Relaxed structures: P-3m1 La2O3(0001) on R-3m YOF(0001)

7 cells of La2O3(0001) on 7 of YOF(0001), with [5-1-40] along [41-50]; the film is strained by −3.5% and −3.5% in the plane and +4.4% along its normal. The learned potential PET-MAD placed the film on the substrate, for up to three pairs of terminations. DFT then relaxed up to 6 Å on each side of the interface, with the rest of the substrate held and the rest of the film rigid, and the same atoms of each slab alone.

The interface (42 F, 42 La, 105 O and 42 Y atoms), relaxed in r2SCAN+rVV10:
231
Lattice="-1.893 9.8364 0 -7.5721 -6.5576 0 0 0 50.4" pbc="T T F"
F -7.569 -2.182 6.929
F -3.784 -2.182 6.929
F -5.677 1.097 6.929
F -1.891 1.097 6.929
F -7.569 4.375 6.929
F -3.784 4.375 6.929
F -1.891 7.654 6.929
Y -7.572 -4.372 7.992
Y -5.679 -1.093 7.992
Y -1.893 -1.093 7.992
Y -7.572 2.186 7.992
Y -3.786 2.185 7.992
Y -5.679 5.464 7.992
Y -1.893 5.464 7.992
O -5.678 -3.279 8.562
O -7.571 0 8.562
O -3.784 0 8.562
O -9.464 3.279 8.562
O -5.678 3.279 8.562
O -1.892 3.279 8.562
O -3.784 6.558 8.562
O -7.572 -4.371 10.248
O -5.678 -1.092 10.248
O -1.893 -1.092 10.248
O -7.572 2.186 10.248
O -3.785 2.186 10.248
O -5.678 5.465 10.248
O -1.893 5.465 10.248
Y -5.68 -3.278 10.81
Y -7.573 0 10.81
Y -3.787 0 10.81
Y -0.001 0.001 10.81
Y -5.68 3.279 10.81
Y -1.894 3.279 10.81
Y -3.787 6.558 10.81
F -7.572 -2.186 11.869
F -3.786 -2.186 11.869
F -5.679 1.093 11.869
F -1.893 1.093 11.869
F -7.572 4.372 11.869
F -3.786 4.372 11.869
F -1.893 7.65 11.869
F -5.679 -3.279 13.226
F -7.572 0 13.226
F -3.786 0 13.226
F 0 0 13.226
F -5.679 3.279 13.226
F -1.893 3.279 13.226
F -3.786 6.558 13.226
Y -7.572 -2.186 14.272
Y -3.786 -2.186 14.272
Y -5.679 1.093 14.272
Y -1.893 1.093 14.272
Y -7.572 4.372 14.272
Y -3.786 4.372 14.272
Y -1.893 7.65 14.272
O -7.572 -4.372 14.828
O -5.679 -1.093 14.828
O -1.893 -1.093 14.828
O -7.572 2.186 14.828
O -3.786 2.186 14.828
O -5.679 5.465 14.828
O -1.893 5.465 14.828
O -7.572 -2.186 16.545
O -3.786 -2.186 16.545
O -5.679 1.093 16.545
O -1.893 1.093 16.545
O -7.572 4.372 16.545
O -3.786 4.372 16.545
O -1.893 7.65 16.545
Y -7.572 -4.372 17.101
Y -5.679 -1.093 17.101
Y -1.893 -1.093 17.101
Y -7.572 2.186 17.101
Y -3.786 2.186 17.101
Y -5.679 5.465 17.101
Y -1.893 5.465 17.101
F -5.679 -3.279 18.147
F -7.572 0 18.147
F -3.786 0 18.147
F 0 0 18.147
F -5.679 3.279 18.147
F -1.893 3.279 18.147
F -3.786 6.558 18.147
F -7.572 -4.363 19.513
F -5.689 -1.114 19.5
F -1.896 -1.106 19.515
F -7.598 2.197 19.515
F -3.763 2.173 19.5
F -5.662 5.468 19.521
F -1.877 5.486 19.51
Y -7.616 0.02 20.535
Y -3.773 -0.023 20.535
Y -5.686 3.299 20.491
Y -7.56 -6.541 20.628
Y -5.67 -3.277 20.586
Y -1.847 3.22 20.561
Y -3.784 6.568 20.587
O -5.693 1.072 21.03
O -7.57 -2.17 21.133
O -3.804 -2.192 21.139
O -1.887 1.065 21.137
O -3.696 4.337 21.081
O -7.584 4.408 21.117
O -1.92 7.68 21.172
O -5.66 3.285 22.642
O -3.804 0.023 22.805
O -7.589 0.065 22.838
O -3.855 6.479 22.836
O -7.52 -6.491 22.967
O -5.69 -3.286 22.963
O -1.791 3.178 22.96
Y -5.684 1.143 23.232
Y -3.745 4.301 23.284
Y -7.557 -2.08 23.371
Y -3.781 -2.17 23.473
Y -1.964 0.999 23.5
Y -7.502 4.37 23.489
Y -1.927 7.651 23.517
F -1.906 -1.166 24.243
F -1.956 5.505 24.399
F -5.619 -0.953 24.465
F -4.105 2.287 24.519
F -7.126 2.297 24.62
F -5.479 4.853 24.651
O -6.493 -4.833 25.593
F -7.695 -2.395 25.578
O -3.511 -2.652 25.792
O -2.385 0.831 25.797
O -1.728 7.961 25.852
La -5.565 -2.719 26.81
La -1.925 -1.283 26.862
La -4.603 1.032 26.859
La -7.928 3.159 26.905
La -4.602 5.017 26.931
La -8.54 -0.451 27.003
La -1.262 2.408 27.014
O -2.499 4.355 26.956
O -6.225 -0.551 27.14
O -5.638 3.019 27.221
O -0.47 0.366 28.334
O -3.795 -1.041 28.436
O -3.249 2.149 28.444
O -6.656 5.413 28.362
O -3.179 6.704 28.357
O -7.596 -2.663 28.569
O -7.522 1.349 28.58
La -6.33 -0.765 29.917
La -5.799 2.913 29.923
La -2.222 4.289 29.994
La -5.215 6.786 30.049
La -6.779 -4.48 30.095
La -2.76 0.59 30.117
La -1.712 8.133 30.106
O -4.415 4.641 30.555
O -8.484 -0.535 30.702
O -4.991 0.942 30.701
O -5.477 -2.718 30.79
O -1.388 2.35 30.816
O -7.865 3.305 30.781
O -1.965 -1.427 30.88
O -6.831 -4.527 32.572
O -6.29 -0.78 32.572
O -2.775 0.625 32.572
O -5.749 2.967 32.572
O -2.234 4.373 32.572
O -5.208 6.715 32.572
O -1.693 8.12 32.572
La -5.479 -2.81 33.29
La -1.963 -1.405 33.29
La -8.453 -0.468 33.29
La -4.938 0.937 33.29
La -1.422 2.343 33.29
La -7.912 3.279 33.29
La -4.397 4.685 33.29
O -7.64 -2.497 34.854
O -4.125 -1.091 34.854
O -0.609 0.314 34.854
O -7.099 1.25 34.854
O -3.584 2.656 34.854
O -6.559 4.998 34.854
O -3.043 6.403 34.854
La -6.829 -4.527 36.419
La -6.288 -0.78 36.419
La -2.773 0.626 36.419
La -5.748 2.968 36.419
La -2.232 4.373 36.419
La -5.207 6.715 36.419
La -1.691 8.12 36.419
O -5.477 -2.81 37.136
O -1.962 -1.405 37.136
O -8.452 -0.468 37.136
O -4.937 0.937 37.136
O -1.421 2.343 37.136
O -7.911 3.279 37.136
O -4.396 4.685 37.136
O -6.83 -4.525 38.904
O -6.289 -0.778 38.904
O -2.774 0.627 38.904
O -5.748 2.969 38.904
O -2.233 4.374 38.904
O -5.208 6.716 38.904
O -1.692 8.121 38.904
La -5.481 -2.81 39.636
La -1.965 -1.405 39.636
La -8.456 -0.468 39.636
La -4.94 0.937 39.636
La -1.425 2.342 39.636
La -7.915 3.279 39.636
La -4.399 4.684 39.636
O -7.637 -2.489 41.196
O -4.121 -1.083 41.196
O -0.606 0.322 41.196
O -7.096 1.259 41.196
O -3.581 2.664 41.196
O -6.555 5.006 41.196
O -3.04 6.411 41.196
La -6.831 -4.525 42.782
La -6.29 -0.778 42.782
La -2.774 0.627 42.782
La -5.749 2.969 42.782
La -2.234 4.374 42.782
La -5.208 6.716 42.782
La -1.693 8.121 42.782
O -5.478 -2.808 43.501
O -1.962 -1.403 43.501
O -8.453 -0.466 43.501
O -4.937 0.939 43.501
O -1.422 2.345 43.501
O -7.912 3.281 43.501
O -4.396 4.687 43.501

The strained slab of P-3m1 La2O3(0001) alone (42 La and 63 O atoms), relaxed in r2SCAN+rVV10:
105
Lattice="-1.893 9.8364 0 -7.5721 -6.5576 0 0 0 30.72" pbc="T T F"
O -6.804 -4.542 6.724
O -6.264 -0.794 6.724
O -2.748 0.611 6.724
O -5.723 2.953 6.724
O -2.207 4.358 6.724
O -5.182 6.7 6.724
O -1.666 8.105 6.724
La -5.453 -2.824 7.428
La -1.937 -1.419 7.428
La -8.427 -0.482 7.428
La -4.912 0.923 7.428
La -1.396 2.328 7.428
La -7.886 3.265 7.428
La -4.371 4.67 7.428
O -7.615 -2.512 9.001
O -4.1 -1.107 9.001
O -0.584 0.298 9.001
O -7.074 1.235 9.001
O -3.559 2.64 9.001
O -6.534 4.982 9.001
O -3.018 6.387 9.001
La -6.805 -4.542 10.563
La -6.264 -0.795 10.563
La -2.748 0.61 10.563
La -5.723 2.952 10.563
La -2.207 4.358 10.563
La -5.182 6.7 10.563
La -1.666 8.105 10.563
O -5.452 -2.825 11.286
O -1.937 -1.419 11.286
O -8.427 -0.483 11.286
O -4.912 0.923 11.286
O -1.396 2.328 11.286
O -7.886 3.265 11.286
O -4.371 4.67 11.286
O -6.805 -4.542 13.076
O -6.264 -0.795 13.076
O -2.748 0.61 13.076
O -5.723 2.952 13.076
O -2.207 4.358 13.076
O -5.182 6.7 13.076
O -1.667 8.105 13.076
La -5.452 -2.825 13.794
La -1.937 -1.42 13.794
La -8.427 -0.483 13.794
La -4.911 0.922 13.794
La -1.396 2.328 13.794
La -7.886 3.264 13.794
La -4.37 4.67 13.794
O -7.614 -2.512 15.358
O -4.098 -1.106 15.358
O -0.583 0.299 15.358
O -7.073 1.236 15.358
O -3.557 2.641 15.358
O -6.532 4.983 15.358
O -3.017 6.388 15.358
La -6.803 -4.542 16.923
La -6.262 -0.794 16.923
La -2.746 0.611 16.923
La -5.721 2.953 16.923
La -2.206 4.358 16.923
La -5.18 6.7 16.923
La -1.665 8.105 16.923
O -5.451 -2.825 17.64
O -1.935 -1.42 17.64
O -8.426 -0.483 17.64
O -4.91 0.922 17.64
O -1.395 2.328 17.64
O -7.885 3.264 17.64
O -4.369 4.67 17.64
O -6.804 -4.54 19.408
O -6.263 -0.793 19.408
O -2.747 0.612 19.408
O -5.722 2.954 19.408
O -2.206 4.359 19.408
O -5.181 6.701 19.408
O -1.666 8.107 19.408
La -5.455 -2.825 20.14
La -1.939 -1.42 20.14
La -8.429 -0.483 20.14
La -4.914 0.922 20.14
La -1.398 2.327 20.14
La -7.888 3.264 20.14
La -4.373 4.669 20.14
O -7.611 -2.503 21.7
O -4.095 -1.098 21.7
O -0.579 0.307 21.7
O -7.07 1.244 21.7
O -3.554 2.649 21.7
O -6.529 4.991 21.7
O -3.013 6.396 21.7
La -6.804 -4.54 23.286
La -6.264 -0.793 23.286
La -2.748 0.612 23.286
La -5.723 2.954 23.286
La -2.207 4.359 23.286
La -5.182 6.701 23.286
La -1.666 8.106 23.286
O -5.452 -2.823 24.005
O -1.936 -1.418 24.005
O -8.426 -0.481 24.005
O -4.911 0.925 24.005
O -1.395 2.33 24.005
O -7.886 3.266 24.005
O -4.37 4.672 24.005
